Relaxed surfaces of AgBaLaTe3 (Cmcm)

Miller indices refer to the conventional cell with roughly a = 4.7 Å, b = 15.2 Å, c = 11.9 Å. A slab's termination, or an adsorbate's site, needn't be the most stable one. Unless it was free, the lattice is the bulk crystal's, which may come from another functional.

A (130) slab (6 Ag, 6 Ba, 6 La and 18 Te atoms), relaxed in r2SCAN:
36
Lattice="10.3132 0 0 0 11.8993 0 0 0 25.4936" pbc="T T F"
Te 3.08 8.925 8.376
Ag 5.82 8.925 8.527
Ba 9.886 8.925 8.772
Te 7.199 6.664 9.125
Te 7.199 11.185 9.125
La 4.101 6.033 9.517
La 4.101 11.816 9.517
Te 0.93 0.642 9.571
Te 0.93 5.308 9.571
Te 4.977 2.975 9.896
Ba 8.548 2.975 10.069
Ag 2.196 2.975 10.517
Ag 2.809 8.925 11.21
Ba 6.88 8.925 12.047
Te 0.033 8.925 12.075
Te 4.065 6.755 12.561
Te 4.065 11.094 12.561
La 0.919 0 12.747
La 0.919 5.95 12.747
Te 8.086 0.805 12.932
Te 8.086 5.144 12.932
Te 1.804 2.975 13.419
Ba 5.27 2.975 13.446
Ag 9.341 2.975 14.283
Ag 9.954 8.925 14.977
Ba 3.602 8.925 15.424
Te 7.174 8.925 15.598
Te 0.907 6.592 15.923
Te 0.907 11.258 15.923
La 8.049 0.084 15.976
La 8.049 5.866 15.976
Te 4.951 0.714 16.369
Te 4.951 5.236 16.369
Ba 2.265 2.975 16.722
Ag 6.331 2.975 16.967
Te 9.07 2.975 17.117

A (011) slab (6 Ag, 6 Ba, 6 La and 18 Te atoms), relaxed in r2SCAN:
36
Lattice="4.6401 0 0 0 19.32 0 0 0 30.3899" pbc="T T F"
Ag 0 3.582 8.294
Te 2.32 5.065 8.644
Te 0 0.82 8.738
Te 2.32 9.791 9.745
La 2.32 2.265 10.328
Te 2.32 14.17 10.444
Ba 0 6.853 10.525
La 0 11.902 10.517
Ba 0 16.814 10.784
Te 2.32 18.885 12.172
Te 0 3.566 12.377
Ag 2.32 9.798 12.537
Ag 0 0.873 13.176
Te 2.32 7.085 13.308
Te 0 11.171 13.567
Te 0 15.802 14.377
Ba 2.32 3.497 15
La 0 8.327 15.195
La 2.32 17.987 15.195
Ba 2.32 13.157 15.39
Te 0 0.851 16.012
Te 0 5.482 16.822
Te 2.32 9.569 17.082
Ag 0 15.78 17.214
Ag 2.32 6.856 17.853
Te 0 13.087 18.013
Te 2.32 17.088 18.218
Ba 0 19.159 19.606
Te 2.32 2.483 19.946
La 0 4.751 19.873
Ba 0 9.801 19.865
La 2.32 14.388 20.062
Te 2.32 6.862 20.645
Te 2.32 11.588 21.746
Te 0 15.833 21.652
Ag 0 13.071 22.096

A (010) slab (4 Ag, 4 Ba, 4 La and 12 Te atoms), relaxed in r2SCAN:
24
Lattice="4.6401 0 0 0 11.8993 0 0 0 30.9213" pbc="T T F"
Ba 0 8.925 8.611
Te 2.32 6.624 9.505
Te 2.32 11.225 9.505
Te 0 2.975 10.403
Ag 2.32 8.925 11.207
La 0 0.166 11.725
La 0 5.784 11.725
Ag 2.32 2.975 12.052
Te 0 8.925 12.788
Te 2.32 0.755 13.866
Te 2.32 5.195 13.866
Ba 2.32 8.925 15.425
Ba 0 2.975 15.496
Te 0 6.705 17.055
Te 0 11.144 17.055
Te 2.32 2.975 18.133
Ag 0 8.925 18.87
La 2.32 6.115 19.196
La 2.32 11.734 19.196
Ag 0 2.975 19.714
Te 2.32 8.925 20.518
Te 0 0.674 21.416
Te 0 5.276 21.416
Ba 2.32 2.975 22.31

A (001) slab (4 Ag, 4 Ba, 4 La and 12 Te atoms), relaxed in r2SCAN with the first 6 atoms held:
24
Lattice="4.6401 0 0 0 15.2207 0 0 0 27.6993" pbc="T T F"
Ag 2.32 0.429 13.85
Ba 0 3.755 13.85
Te 2.32 6.369 13.85
Ag 0 8.039 13.85
Ba 2.32 11.366 13.85
Te 0 13.979 13.85
Te 2.32 8.834 7.692
Ag 0 7.438 8.263
Ba 0 11.158 8.6
Te 2.32 13.513 9.634
Te 0 5.453 10.158
La 2.32 7.483 10.734
La 0 0.037 11.003
Te 2.32 2.148 11.626
Te 0 9.775 11.668
Te 2.32 2.164 16.031
Te 0 9.758 16.073
La 2.32 7.648 16.696
La 0 15.093 16.965
Te 2.32 13.063 17.542
Te 0 5.903 18.065
Ba 2.32 3.547 19.099
Ag 2.32 15.048 19.437
Te 0 1.224 20.008
